Relaxed point defects in SrLaInS4 (Pmc21)

Each is one defect in a periodic cell, named by the atoms that it adds and removes. Nearby atoms may have rearranged, and its site needn't be the most stable one. Unless it was free, the lattice is the bulk crystal's, which may come from another functional.

La in place of one S atom (In12La13S47Sr12, charge +1), loosely relaxed in r2SCAN+rVV10:
84
Lattice="0 0 11.5206 12.1044 0 0 0 14.5412 0" pbc="T T T"
S 1.952 7.991 0.006
S 4.073 13.938 0.049
S 8.137 13.907 0.131
S 0.113 13.944 0.151
In 7.908 9.189 0.655
S 8.002 4.968 0.824
S 12.066 4.99 0.785
In 4.011 9.336 0.761
In 12.027 9.339 0.754
S 3.879 4.876 0.909
La 4.232 2.081 1.291
La 8.101 2.179 1.395
La 12.077 2.221 1.401
S 6.004 11.016 1.554
S 2.051 11.064 1.614
S 10.177 11.064 1.624
S 2.106 0.771 2.616
La 10.014 5.927 2.609
La 1.864 5.884 2.741
La 5.992 5.9 2.671
S 6.167 0.669 2.81
S 10.172 0.816 2.867
S 7.986 8.089 2.897
S 3.947 7.969 2.984
S 12.032 8.041 2.987
Sr 4.099 13.044 2.967
Sr 0.077 13.092 2.97
Sr 8.132 13.053 2.957
S 4.714 3.564 3.76
S 11.952 3.896 3.855
S 8.282 3.763 4.098
Sr 9.989 9.576 4.434
Sr 5.997 9.283 4.62
Sr 1.962 9.377 4.573
In 2.666 1.99 4.8
S 6.105 12.132 4.933
S 2.053 12.264 5.002
S 10.178 12.366 4.996
In 6.316 1.988 5.115
In 10.187 2.146 5.112
S 9.563 6.87 5.337
S 1.753 6.372 5.633
S 5.955 6.45 5.596
S 4.393 0.487 5.926
S 8.275 0.682 5.984
S 0.033 0.908 6.211
In 7.983 5.186 6.486
In 11.587 6.514 6.45
In 4.182 4.814 6.637
La 1.06 3.632 6.74
S 3.959 9.525 6.691
S 11.992 9.519 6.696
S 8.031 9.619 6.748
La 0.046 12.415 6.944
La 8.078 12.412 6.874
La 4.101 12.331 6.969
S 10.334 3.974 7.234
S 6.465 3.369 7.483
La 5.995 8.653 8.611
S 2.08 13.505 8.615
S 6.133 13.496 8.628
S 8.054 6.615 8.699
S 3.967 6.671 8.73
La 2.023 8.82 8.681
S 10.049 13.369 8.655
Sr 4.22 1.207 8.793
S 12.022 6.778 8.847
La 9.967 8.884 8.774
Sr 8.126 1.207 8.948
Sr 11.981 0.91 9.167
S 1.926 2.791 9.411
S 4.01 10.645 9.947
S 12.085 10.7 9.995
S 7.974 10.605 10.052
Sr 5.981 5.051 10.174
Sr 10.039 5.06 10.16
Sr 2.015 5.389 10.361
S 6.129 2.228 10.817
S 10.091 2.265 10.87
In 2.103 12.432 10.944
In 6.113 12.494 10.966
In 10.161 12.505 11.033
S 5.907 7.788 11.454
S 10.03 7.855 11.503

La in place of one S atom (In12La13S47Sr12, charge +3), loosely relaxed in r2SCAN+rVV10:
84
Lattice="0 0 11.5206 12.1044 0 0 0 14.5412 0" pbc="T T T"
S 4.011 13.94 0.088
S -0.001 13.955 0.095
S 8.07 13.959 0.224
S 4.033 5.043 0.711
S 12.102 5.055 0.728
In 8.098 9.303 0.66
In 12.081 9.323 0.686
In 4.072 9.353 0.687
S 8.092 5.013 0.841
La 4.053 2.237 1.299
La 12.095 2.258 1.337
La 8.066 2.216 1.398
S 2.01 11.052 1.548
S 10.092 11.041 1.56
S 6.048 11.055 1.571
La 2.039 6.023 2.475
La 6.077 6.038 2.545
La 10.135 5.964 2.67
Sr 4.077 12.99 2.848
Sr 12.013 12.955 2.828
S 2.015 0.822 2.927
S 5.987 0.824 2.883
S 0.021 8.081 2.936
S 4.071 8.108 2.917
S 8.124 8.116 2.909
S 10.142 0.86 2.951
Sr 8.057 13.19 3.11
S 4.335 3.927 3.744
S 12.045 3.977 3.739
S 8.095 3.815 4.09
Sr 6.095 9.546 4.466
Sr 2.05 9.224 4.616
Sr 10.112 9.436 4.563
In 6.045 2.218 5.03
S 1.967 12.168 5.037
S 10.168 12.33 5.074
S 5.92 12.359 5.075
In 9.826 2.071 5.166
In 1.914 0.021 5.271
La 2.059 3.252 5.293
S 6.364 6.784 5.42
S 2.255 6.209 5.463
S 10.216 6.587 5.615
S 7.887 0.667 5.96
S 3.918 0.975 6.199
S 12.092 1.107 6.216
In 8.182 5.302 6.413
In 4.462 5.746 6.449
S 0.054 9.522 6.688
S 4.056 9.511 6.677
S 8.083 9.652 6.684
In 11.962 5.046 6.806
La 8.05 12.441 6.971
S 5.743 3.669 7.224
La 12.006 12.241 7.201
La 4.074 12.263 7.171
S 9.666 3.446 7.417
S 1.987 13.623 8.542
La 10.077 8.67 8.576
La 6.103 8.757 8.624
S 8.044 6.6 8.659
S 4.057 6.658 8.728
La 2.013 8.759 8.68
S 6.072 13.585 8.66
S 10.025 13.611 8.653
S 0.002 6.724 8.804
Sr 8.057 1.316 8.939
Sr 4.097 1.179 9.111
Sr 12.016 1.203 9.129
S 0.002 10.724 9.896
S 4.035 10.718 9.894
S 8.068 10.712 9.96
Sr 6.077 5.086 10.166
Sr 10.061 5.095 10.19
Sr 1.995 5.162 10.169
S 2.016 2.347 10.748
S 6.092 2.296 10.869
S 10.048 2.292 10.917
In 1.997 12.502 10.926
In 6.106 12.538 10.987
In 10.032 12.535 10.981
S 6.064 7.898 11.421
S 10.098 7.899 11.413
S 2.044 7.93 11.458

La in place of one S atom (In12La13S47Sr12, charge +5), loosely relaxed in r2SCAN+rVV10:
84
Lattice="0 0 11.5206 12.1044 0 0 0 14.5412 0" pbc="T T T"
S 0.074 14.037 0.085
S 3.967 14.045 0.09
S 8.06 13.955 0.194
In 8.06 9.248 0.643
In 4.061 9.32 0.723
In 12.088 9.327 0.714
S 0.077 4.873 0.808
S 3.976 4.854 0.854
S 8.066 5.006 0.864
La 8.068 2.209 1.394
La 4.174 2.132 1.543
La 11.977 2.141 1.502
S 2.019 11.038 1.549
S 10.12 11.049 1.547
S 6.02 11.039 1.55
La 2.012 5.924 2.622
La 10.09 5.995 2.628
La 6.06 5.996 2.666
Sr 4.095 12.91 2.815
Sr 12.046 12.922 2.828
S 2.018 0.763 2.881
S 10.071 0.795 2.945
S 8.064 8.123 2.912
S 6.073 0.805 2.978
S 0.018 8.028 2.961
S 4.017 8.017 2.975
Sr 8.074 13.066 3.022
S 11.867 3.885 3.941
S 8.051 3.867 4.121
S 4.207 3.97 4.09
Sr 6.051 9.527 4.507
Sr 10.086 9.519 4.505
Sr 2.014 9.219 4.641
S 2.032 12.114 5.023
S 5.961 12.37 5.046
In 6.18 2.167 5.134
In 9.999 2.209 5.081
S 10.173 12.352 5.052
In 2.038 14.499 5.213
S 6.227 6.782 5.536
S 9.916 6.765 5.493
La 1.934 3.106 5.662
S 1.962 6.048 5.664
S 8.111 0.808 6.068
S 12.089 0.814 6.124
S 4.047 0.882 6.148
In 8.08 5.259 6.485
In 4.415 5.51 6.523
In 11.726 5.654 6.633
S 0.013 9.504 6.709
S 4.017 9.51 6.7
S 8.073 9.682 6.703
La 8.063 12.491 6.928
La 4.119 12.272 7.175
La 12.041 12.275 7.16
S 6.049 3.62 7.325
S 10.206 3.654 7.294
S 2.014 3.135 8.421
La 6.096 8.711 8.596
La 10.032 8.758 8.643
S 2.022 13.609 8.576
S 4.047 6.645 8.714
S 8.081 6.565 8.704
La 2.029 8.826 8.709
S 6.098 13.618 8.658
S 10.042 13.596 8.662
S 12.089 6.712 8.819
Sr 4.102 1.232 9.048
Sr 12.024 1.23 9.027
Sr 8.061 1.311 9.02
S 4.064 10.745 9.924
S 12.098 10.742 9.924
S 8.058 10.663 9.999
Sr 6.037 5.081 10.236
Sr 10.101 5.079 10.232
Sr 2.039 5.263 10.253
S 10.09 2.275 10.931
In 2.023 12.489 10.922
S 6.03 2.275 10.95
In 6.074 12.537 10.957
In 10.066 12.556 10.974
S 6.007 7.853 11.441
S 2.031 7.932 11.483
S 10.123 7.857 11.465

La in place of one S atom (In12La13S47Sr12, charge -1), relaxed in r2SCAN+rVV10:
84
Lattice="0 0 11.5206 12.1044 0 0 0 14.5412 0" pbc="T T T"
S 8.087 13.998 0.225
S 11.617 14.118 0.437
S 4.578 14.135 0.488
In 4.157 9.417 0.608
In 11.961 9.399 0.59
S 0.06 5.143 0.719
In 8.048 9.405 0.663
S 8.057 5.092 0.812
S 4.003 5.152 0.753
S 2.017 11.157 1.059
La 4.1 2.349 1.333
La 8.08 2.321 1.291
La 12.064 2.335 1.303
S 10.016 11.031 1.605
S 6.104 11.052 1.637
S 2.015 0.84 2.531
La 10.064 6.024 2.603
La 2.015 5.856 2.728
La 6.016 5.942 2.736
S 0.04 8.116 2.786
S 3.954 8.108 2.795
S 10.041 1.046 2.919
S 6.146 1.06 2.935
S 8.028 8.069 2.888
Sr 8.079 13.263 3.161
Sr 4.121 13.439 3.305
Sr 12.054 13.389 3.272
S 4.056 3.941 3.831
S 11.894 4.031 3.791
S 8.025 4.019 3.992
Sr 1.997 9.488 4.393
Sr 6.027 9.488 4.434
Sr 10.063 9.526 4.381
S 2.048 12.262 5.012
S 6.07 12.293 5.136
S 10.086 12.283 5.121
In 6.181 2.085 5.216
In 10.126 1.893 5.254
S 1.936 6.548 5.51
S 9.993 6.75 5.511
In 2.045 2.491 5.616
S 5.86 6.652 5.584
S 0.038 0.544 5.842
S 4.093 0.74 5.843
S 8.103 0.576 5.932
In 11.906 5.236 6.114
In 7.934 5.384 6.227
In 3.978 4.87 6.597
S 4.039 9.606 6.576
S 8.073 9.584 6.586
S 12.046 9.578 6.557
La 0.04 12.385 7.126
La 4.032 12.412 7.139
La 8.082 12.387 7.134
S 10.259 3.518 7.188
S 6.513 3.48 7.356
La 2.009 8.163 7.908
La 10.062 8.627 8.416
La 6.071 8.666 8.445
S 12.055 6.312 8.491
S 2.058 13.985 8.491
Sr 4.225 1.617 8.631
S 8.085 6.539 8.559
S 6.073 13.805 8.622
S 10.106 13.778 8.612
Sr 12.004 1.5 8.661
S 4.126 6.612 8.732
Sr 8.11 1.406 8.846
In 2.008 10.732 9.753
S 8.066 10.737 9.819
S 4.649 10.906 9.846
S 11.462 10.853 9.821
Sr 2.056 5.195 10.208
Sr 6.105 5.172 10.191
Sr 10.052 5.15 10.174
S 2.046 2.274 10.643
S 6.087 2.399 10.795
S 10.091 2.391 10.776
S 1.965 8.267 10.915
In 6.222 12.559 10.936
In 9.936 12.554 10.92
S 10.033 7.916 11.328
S 6.092 7.952 11.338
La 2.061 13.762 11.282

La in place of one S atom (In12La13S47Sr12, charge +2, atomic moments summing to 0.6 μB), loosely relaxed in r2SCAN+rVV10:
84
Lattice="0 0 11.5206 12.1044 0 0 0 14.5412 0" pbc="T T T"
S -0.001 13.962 0.097
S 4.036 13.953 0.1
S 8.078 13.95 0.208
S 0.001 5.043 0.734
S 4.039 5.039 0.711
In 8.099 9.3 0.66
In 12.085 9.34 0.688
In 4.069 9.357 0.69
S 8.091 5.019 0.833
La 0 2.23 1.342
La 4.043 2.225 1.312
La 8.072 2.213 1.388
S 2.013 11.054 1.532
S 10.104 11.045 1.567
S 6.047 11.055 1.576
La 2.044 5.997 2.481
La 6.079 6.018 2.562
La 10.13 5.961 2.669
Sr 12.031 12.988 2.845
S 5.992 0.824 2.864
S 10.127 0.85 2.897
S 0.025 8.069 2.931
S 4.068 8.094 2.916
S 8.118 8.115 2.913
Sr 4.076 13.003 2.859
S 2.016 0.843 3.014
Sr 8.066 13.205 3.093
S 11.99 3.951 3.745
S 4.316 3.918 3.751
S 8.055 3.849 4.076
Sr 6.087 9.547 4.464
Sr 2.048 9.173 4.64
Sr 10.116 9.429 4.56
In 6.072 2.209 5.036
S 2.009 12.097 4.975
In 9.845 2.131 5.138
S 10.163 12.322 5.053
S 5.94 12.361 5.062
La 2.027 3.18 5.246
S 6.335 6.788 5.439
In 1.933 14.499 5.415
S 2.226 6.166 5.465
S 10.207 6.581 5.613
S 7.922 0.682 5.963
S 3.999 0.977 6.172
S 12.032 1.101 6.165
In 8.161 5.321 6.438
In 4.433 5.713 6.452
S 0.05 9.529 6.69
S 4.057 9.505 6.68
S 8.08 9.668 6.679
In 11.933 5.001 6.817
La 8.059 12.462 6.962
La 4.09 12.255 7.15
La 12.014 12.262 7.159
S 5.754 3.697 7.259
S 9.599 3.516 7.51
S 1.998 13.611 8.536
La 10.079 8.691 8.578
La 6.103 8.774 8.628
S 8.037 6.65 8.679
S 4.046 6.673 8.727
La 2.009 8.776 8.691
S 6.074 13.58 8.658
S 10.037 13.609 8.65
S 0.006 6.73 8.792
Sr 8.062 1.326 8.936
Sr 4.107 1.186 9.095
Sr 12.018 1.214 9.094
S 4.056 10.715 9.887
S 12.079 10.726 9.882
S 8.076 10.71 9.971
Sr 6.077 5.092 10.154
Sr 10.058 5.107 10.183
Sr 1.994 5.164 10.169
S 2.02 2.342 10.734
S 6.089 2.303 10.865
S 10.06 2.298 10.906
In 2.012 12.52 10.926
In 6.109 12.536 10.986
In 10.047 12.528 10.976
S 6.058 7.902 11.427
S 10.107 7.904 11.419
S 2.041 7.932 11.46

La in place of one S atom (In12La13S47Sr12, charge +4, atomic moments summing to 0.6 μB), loosely relaxed in r2SCAN+rVV10:
84
Lattice="0 0 11.5206 12.1044 0 0 0 14.5412 0" pbc="T T T"
S 0.012 13.935 0.108
S 4.004 13.937 0.101
S 8.076 13.958 0.226
In 8.094 9.299 0.64
S -0.001 5.039 0.743
S 4.036 5.036 0.74
In 12.083 9.332 0.691
In 4.064 9.352 0.69
S 8.086 5.011 0.832
La 4.052 2.228 1.309
La 12.101 2.25 1.349
La 8.069 2.213 1.403
S 2.012 11.037 1.553
S 10.098 11.034 1.566
S 6.035 11.052 1.569
La 2.027 6.033 2.481
La 6.076 6.044 2.552
La 10.111 6.012 2.618
Sr 12.029 12.956 2.838
S 5.993 0.817 2.885
S 10.155 0.855 2.947
S 0.021 8.085 2.942
S 4.054 8.095 2.927
S 8.105 8.139 2.893
Sr 4.076 12.994 2.861
S 2.014 0.876 2.997
Sr 8.065 13.182 3.103
S 4.342 3.932 3.769
S 12.012 4.048 3.786
S 8.1 3.822 4.096
Sr 10.102 9.502 4.516
Sr 6.08 9.555 4.469
Sr 2.045 9.246 4.606
In 6.069 2.198 5.024
S 1.97 12.166 5.049
In 9.844 2.068 5.14
S 5.931 12.37 5.082
S 10.188 12.368 5.092
La 2.072 3.215 5.242
In 1.913 0.004 5.345
S 6.322 6.797 5.422
S 2.199 6.139 5.522
S 10.06 6.691 5.548
S 7.919 0.694 5.991
S 3.932 0.999 6.216
S 0.022 1.189 6.243
In 8.108 5.265 6.413
In 11.817 5.254 6.546
In 4.463 5.713 6.473
S 0.043 9.475 6.677
S 4.042 9.499 6.682
S 8.089 9.654 6.683
La 8.057 12.441 6.98
S 5.837 3.669 7.219
La 12.014 12.194 7.225
La 4.089 12.252 7.184
S 9.842 3.517 7.343
S 1.991 13.604 8.54
S 8.048 6.578 8.65
La 10.072 8.65 8.565
La 6.105 8.751 8.623
S 0.015 6.591 8.698
S 4.054 6.642 8.736
La 2.015 8.744 8.675
S 6.082 13.581 8.677
S 10.036 13.595 8.661
Sr 8.079 1.324 8.945
Sr 4.098 1.159 9.131
Sr 12.027 1.15 9.161
S 0.004 10.696 9.889
S 4.021 10.709 9.892
S 8.082 10.695 9.957
Sr 6.074 5.086 10.18
Sr 10.07 5.079 10.184
Sr 2.015 5.161 10.212
S 2.014 2.346 10.752
S 6.094 2.292 10.876
S 10.059 2.284 10.921
In 2.01 12.481 10.927
In 6.104 12.543 11.002
In 10.03 12.529 10.988
S 6.051 7.894 11.421
S 10.116 7.882 11.405
S 2.028 7.918 11.454

La in place of one Sr atom (In12La13S48Sr11, charge +1), relaxed in r2SCAN+rVV10:
84
Lattice="0 0 11.5206 12.1044 0 0 0 14.5412 0" pbc="T T T"
S 0.013 13.921 0.14
S 4.022 13.925 0.14
S 8.068 13.919 0.142
In 4.045 9.326 0.632
In 8.071 9.331 0.635
In 12.095 9.324 0.634
S 0.035 4.996 0.828
S 4 4.997 0.827
S 8.069 4.986 0.878
La 4.044 2.171 1.294
La 8.067 2.17 1.283
La 12.099 2.168 1.293
S 2.018 10.993 1.517
S 6.05 11.026 1.531
S 10.086 11.026 1.529
La 6.055 5.915 2.741
La 10.083 5.916 2.741
S 2.02 0.872 2.849
La 2.019 5.893 2.779
S 6.053 0.882 2.869
S 10.086 0.882 2.867
S 0.005 8.025 2.883
S 4.028 8.028 2.881
S 8.069 8.033 2.892
Sr 4.038 13.147 3.041
Sr 12.1 13.149 3.041
Sr 8.068 13.151 3.046
S 0.013 3.868 4.058
S 4.019 3.865 4.057
S 8.068 3.867 4.085
Sr 2.017 9.428 4.481
Sr 6.052 9.429 4.477
Sr 10.087 9.43 4.478
S 2.016 12.257 5.021
S 6.049 12.259 5.033
S 10.089 12.26 5.032
In 2.019 2.02 5.152
In 6.061 2.015 5.167
In 10.079 2.013 5.167
S 2.017 6.633 5.624
S 6.042 6.634 5.603
S 10.1 6.635 5.604
S 0.008 0.643 5.905
S 4.028 0.644 5.904
S 8.07 0.631 5.92
In 4.039 5.205 6.387
In 8.072 5.216 6.383
In 12.101 5.202 6.386
S 8.069 9.548 6.642
S 12.096 9.544 6.643
S 4.043 9.551 6.639
La 0.005 12.368 7.033
La 4.029 12.371 7.03
La 8.071 12.364 7.035
S 2.018 3.533 7.336
S 6.038 3.525 7.29
S 10.102 3.522 7.29
La 2.022 8.7 8.505
La 6.055 8.659 8.525
La 10.081 8.653 8.526
S 8.066 6.516 8.633
S 6.051 13.646 8.625
S 10.088 13.649 8.624
S 2.018 13.66 8.626
S 0.029 6.495 8.676
S 4.005 6.493 8.677
Sr 4.046 1.369 8.807
Sr 8.068 1.366 8.826
Sr 12.094 1.369 8.809
S 0.004 10.667 9.855
S 4.036 10.672 9.855
S 8.073 10.664 9.85
La 2.018 5.12 10.243
Sr 6.079 5.105 10.222
Sr 10.057 5.104 10.222
S 2.019 2.337 10.774
S 6.047 2.286 10.798
S 10.091 2.285 10.8
In 2.019 12.512 10.922
In 6.048 12.532 10.932
In 10.087 12.531 10.929
S 2.017 7.869 11.34
S 6.054 7.889 11.373
S 10.089 7.888 11.375

In in place of one S atom (In13La12S47Sr12, charge +1), relaxed in r2SCAN+rVV10:
84
Lattice="0 0 11.5206 12.1044 0 0 0 14.5412 0" pbc="T T T"
S 4.001 13.926 0.114
S 12.075 13.932 0.111
S 8.034 13.932 0.152
S 12.08 5.034 0.749
In 4.038 9.339 0.693
In 8.071 9.302 0.664
In 12.061 9.351 0.658
S 3.996 4.996 0.85
S 8.064 4.988 0.862
La 4.022 2.174 1.318
La 12.071 2.231 1.322
La 8.055 2.184 1.395
S 1.995 11.037 1.558
S 6.006 11.039 1.581
S 10.078 11.043 1.563
La 1.934 6.04 2.528
La 10.05 5.971 2.634
La 6.033 5.945 2.707
S 1.98 0.761 2.809
S 6.034 0.776 2.864
S 10.099 0.805 2.851
S 4.009 8.059 2.949
S 8.036 8.104 2.916
S 12.063 8.116 2.9
Sr 4.029 13.066 2.984
Sr 8.051 13.12 3.023
Sr 12.076 13.07 2.976
S 4.44 3.73 3.858
S 11.79 3.912 3.859
S 8.117 3.837 4.097
Sr 1.995 9.416 4.533
Sr 10.052 9.505 4.474
Sr 6.035 9.424 4.556
S 2.001 12.278 5.04
S 6.022 12.254 5.025
S 10.085 12.288 5.018
In 6.104 2.052 5.122
In 10.078 2.135 5.056
In 1.913 1.417 5.209
S 1.816 6.387 5.408
S 9.88 6.787 5.513
S 6.155 6.641 5.614
In 2.644 3.944 5.741
S 8.106 0.714 5.954
S 4.144 0.616 6.094
S 11.911 0.556 6.061
In 11.773 5.47 6.257
In 8.135 5.188 6.437
S 0.002 9.503 6.649
S 3.996 9.499 6.687
S 8.07 9.622 6.697
In 4.598 5.27 6.946
La 4.034 12.325 7.039
La 12.071 12.308 7.042
La 8.06 12.423 6.967
S 10.3 3.625 7.264
S 6.443 3.493 7.49
S 0.027 6.537 8.594
La 2.003 8.741 8.628
La 10.075 8.68 8.557
La 6.086 8.751 8.625
S 1.995 13.585 8.625
S 8.069 6.582 8.671
S 6.062 13.544 8.664
S 10.05 13.554 8.657
Sr 8.045 1.269 8.942
S 4.081 6.71 8.904
Sr 4.092 1.161 9.023
Sr 12.006 1.185 8.99
S 0.007 10.657 9.882
S 4.021 10.67 9.911
S 8.08 10.655 9.952
Sr 10.076 5.088 10.156
Sr 2.019 5.169 10.227
Sr 6.097 5.1 10.283
S 1.989 2.344 10.674
S 10.039 2.288 10.842
S 6.052 2.272 10.883
In 1.982 12.505 10.951
In 6.034 12.494 10.986
In 10.028 12.525 10.977
S 10.09 7.873 11.395
S 1.994 7.907 11.451
S 6.049 7.894 11.453

In in place of one S atom (In13La12S47Sr12, charge +3), loosely relaxed in r2SCAN+rVV10:
84
Lattice="0 0 11.5206 12.1044 0 0 0 14.5412 0" pbc="T T T"
S 0.004 13.925 0.066
S 4.033 13.921 0.064
S 8.071 13.94 0.192
In 4.049 9.317 0.649
In 8.073 9.272 0.6
In 12.092 9.318 0.651
S 0.003 4.986 0.896
S 4.039 4.98 0.897
S 8.073 5.006 0.87
La -0.001 2.186 1.318
La 4.035 2.178 1.317
La 8.074 2.207 1.375
S 6.028 11.015 1.538
S 10.111 11.015 1.539
S 2.017 11.019 1.553
La 2.021 5.973 2.694
La 6.072 5.993 2.685
La 10.076 5.991 2.688
S 2.017 0.718 2.796
Sr 4.088 12.984 2.845
Sr 12.051 12.984 2.846
S 6.004 0.886 2.916
S 10.142 0.882 2.914
S 0.006 8.07 2.926
S 4.031 8.069 2.928
S 8.074 8.118 2.864
Sr 8.071 13.198 3.066
S 8.072 3.891 4.104
S 4.105 3.978 4.144
S 12.03 3.969 4.137
Sr 2.018 9.438 4.499
Sr 6.07 9.527 4.452
Sr 10.075 9.526 4.455
S 6.005 12.332 5.017
S 10.133 12.329 5.013
S 2.016 12.366 5.044
In 6.109 2.153 5.126
In 10.04 2.151 5.123
In 2.021 0.395 5.214
S 2.02 6.47 5.634
S 6.259 6.813 5.551
S 9.891 6.809 5.554
In 2.013 3.47 5.905
S 8.072 0.738 5.956
S 4.201 0.676 6.175
S 11.943 0.668 6.172
In 4.374 5.522 6.359
In 11.777 5.523 6.368
In 8.072 5.209 6.476
S 0.019 9.526 6.626
S 4.018 9.524 6.622
S 8.073 9.649 6.673
La 8.073 12.445 6.955
La 4.112 12.303 7.127
La 12.021 12.303 7.127
S 6.038 3.626 7.295
S 10.112 3.629 7.292
La 6.071 8.678 8.532
La 10.073 8.677 8.537
S 4.027 6.509 8.65
La 2.019 8.684 8.559
S 2.016 13.608 8.578
S 0.008 6.513 8.658
S 8.072 6.551 8.686
S 6.111 13.604 8.663
S 10.03 13.606 8.668
Sr 8.071 1.354 8.902
Sr 4.091 1.194 9.057
Sr 12.05 1.196 9.056
S 0.031 10.668 9.853
S 4.015 10.666 9.85
S 8.072 10.658 9.932
Sr 6.054 5.1 10.237
Sr 10.088 5.098 10.239
Sr 2.019 5.177 10.311
S 2.018 2.345 10.748
S 6.075 2.291 10.873
S 10.068 2.29 10.871
In 2.016 12.459 10.901
In 6.103 12.508 10.959
In 10.041 12.509 10.961
S 2.021 7.908 11.41
S 6.024 7.874 11.38
S 10.123 7.871 11.381

In in place of one S atom (In13La12S47Sr12, charge +5), relaxed in r2SCAN+rVV10:
84
Lattice="0 0 11.5206 12.1044 0 0 0 14.5412 0" pbc="T T T"
S 0.048 13.917 0.104
S 4.052 13.928 0.111
S 8.111 13.957 0.222
In 8.043 9.312 0.628
In 4.065 9.345 0.685
In 12.094 9.347 0.707
S 0.033 5.041 0.778
S 4.066 4.988 0.867
S 8.054 5.006 0.852
La 4.057 2.176 1.329
La 12.088 2.201 1.284
La 8.083 2.2 1.418
S 2.038 11.032 1.573
S 6.042 11.026 1.552
S 10.118 11.038 1.566
La 2.02 6.091 2.497
La 10.067 6.128 2.514
La 6.076 6.042 2.624
S 2.007 0.792 2.888
S 6.019 0.829 2.918
S 10.166 0.819 2.945
S 8.031 8.163 2.888
Sr 4.128 12.987 2.885
Sr 12.075 12.99 2.867
S 0.019 8.112 2.974
S 4.011 8.08 2.97
Sr 8.122 13.153 3.091
S 11.578 3.9 3.719
S 3.891 3.847 4.091
S 7.876 3.829 4.107
Sr 2.014 9.516 4.487
Sr 6.044 9.519 4.51
Sr 10.061 9.556 4.494
In 1.596 3.445 4.884
In 9.957 2.26 5.036
S 6.049 12.321 5.064
S 1.981 12.381 5.103
S 10.269 12.38 5.129
In 6.234 1.99 5.161
In 2.192 0.296 5.294
S 9.811 6.766 5.417
S 6.111 6.743 5.506
S 1.783 5.865 5.667
S 8.217 0.717 6.053
S 4.333 0.641 6.259
S 0.496 1.72 6.284
In 7.975 5.244 6.437
In 4.325 5.335 6.391
In 11.564 5.678 6.636
S 3.956 9.499 6.645
S 0.037 9.401 6.653
S 8.059 9.628 6.698
La 8.119 12.422 6.992
La 12.095 12.125 7.245
La 4.152 12.28 7.172
S 5.982 3.556 7.288
S 10.042 3.687 7.259
S 3.989 6.504 8.602
La 6.05 8.667 8.556
La 10.03 8.734 8.64
S 2.024 13.602 8.558
S 10.117 13.586 8.647
S 8.058 6.572 8.66
La 2.032 8.743 8.669
S 6.149 13.564 8.7
S 12.079 6.628 8.827
Sr 8.09 1.283 8.997
Sr 12.083 1.146 9.149
Sr 4.128 1.165 9.111
S 0.016 10.655 9.899
S 4.007 10.686 9.882
S 8.083 10.68 9.95
Sr 6.048 5.077 10.199
Sr 10.043 5.082 10.22
Sr 2.047 5.143 10.263
S 2.051 2.333 10.765
S 6.101 2.284 10.911
S 10.068 2.29 10.884
In 2.064 12.491 10.924
In 6.14 12.535 11.006
In 10.069 12.54 10.991
S 6.014 7.874 11.396
S 10.097 7.886 11.447
S 2.036 7.902 11.468

In in place of one S atom (In13La12S47Sr12, charge -1), loosely relaxed in r2SCAN+rVV10:
84
Lattice="0 0 11.5206 12.1044 0 0 0 14.5412 0" pbc="T T T"
S 4.037 13.942 0.091
S 8.069 13.934 0.14
S 12.096 13.944 0.093
In 4.052 9.339 0.674
In 8.068 9.318 0.704
In 12.075 9.339 0.673
S 0.015 5.038 0.809
S 4.009 5.035 0.816
S 8.065 4.994 0.867
La 4.049 2.213 1.302
La 12.077 2.217 1.305
La 8.067 2.184 1.39
S 2.013 11.072 1.553
S 6.042 11.054 1.561
S 10.085 11.056 1.566
S 2.014 0.733 2.732
La 6.04 5.903 2.713
La 10.092 5.903 2.707
La 2.01 5.956 2.686
S 6.037 0.771 2.826
S 10.093 0.776 2.832
S 4.038 8.087 2.905
S 12.092 8.091 2.903
S 8.066 8.062 2.956
Sr 4.048 13.071 2.974
Sr 8.063 13.121 3.018
Sr 12.081 13.079 2.977
S 4.428 3.763 3.81
S 11.728 3.776 3.813
S 8.075 3.841 4.09
Sr 2.014 9.383 4.545
Sr 6.048 9.398 4.545
Sr 10.085 9.404 4.545
S 6.037 12.221 5.005
S 10.088 12.227 5
S 2.01 12.256 5.014
In 2.014 1.596 5.069
In 6.043 2.088 5.092
In 10.09 2.101 5.092
S 1.999 6.55 5.399
S 6.125 6.613 5.625
S 10.018 6.62 5.627
S 8.066 0.671 5.868
S 4.149 0.568 6.01
S 11.982 0.563 5.997
In 2.03 3.956 6.353
In 8.077 5.138 6.475
In 4.351 5.263 6.71
In 11.817 5.285 6.691
S 4.034 9.544 6.686
S 12.101 9.544 6.687
S 8.065 9.616 6.691
La 8.069 12.435 6.95
La 4.032 12.361 7.013
La 12.09 12.36 7.014
S 6.24 3.462 7.447
S 9.91 3.453 7.438
La 6.08 8.731 8.608
La 10.05 8.734 8.604
La 2.016 8.757 8.618
S 2.009 13.618 8.617
S 6.074 13.582 8.629
S 10.056 13.589 8.631
S 8.069 6.582 8.687
Sr 8.064 1.366 8.842
S 4.066 6.713 8.819
S 12.066 6.718 8.821
Sr 4.117 1.241 8.934
Sr 12.011 1.252 8.924
S 4.035 10.694 9.901
S 8.069 10.684 9.949
S 12.1 10.691 9.903
Sr 6.071 5.106 10.231
Sr 10.061 5.102 10.225
Sr 2.013 5.199 10.224
S 2.01 2.362 10.644
S 6.078 2.282 10.857
S 10.05 2.281 10.853
In 2.014 12.529 10.939
In 6.074 12.527 10.956
In 10.065 12.527 10.956
S 2.013 7.942 11.439
S 6.072 7.908 11.426
S 10.06 7.902 11.431
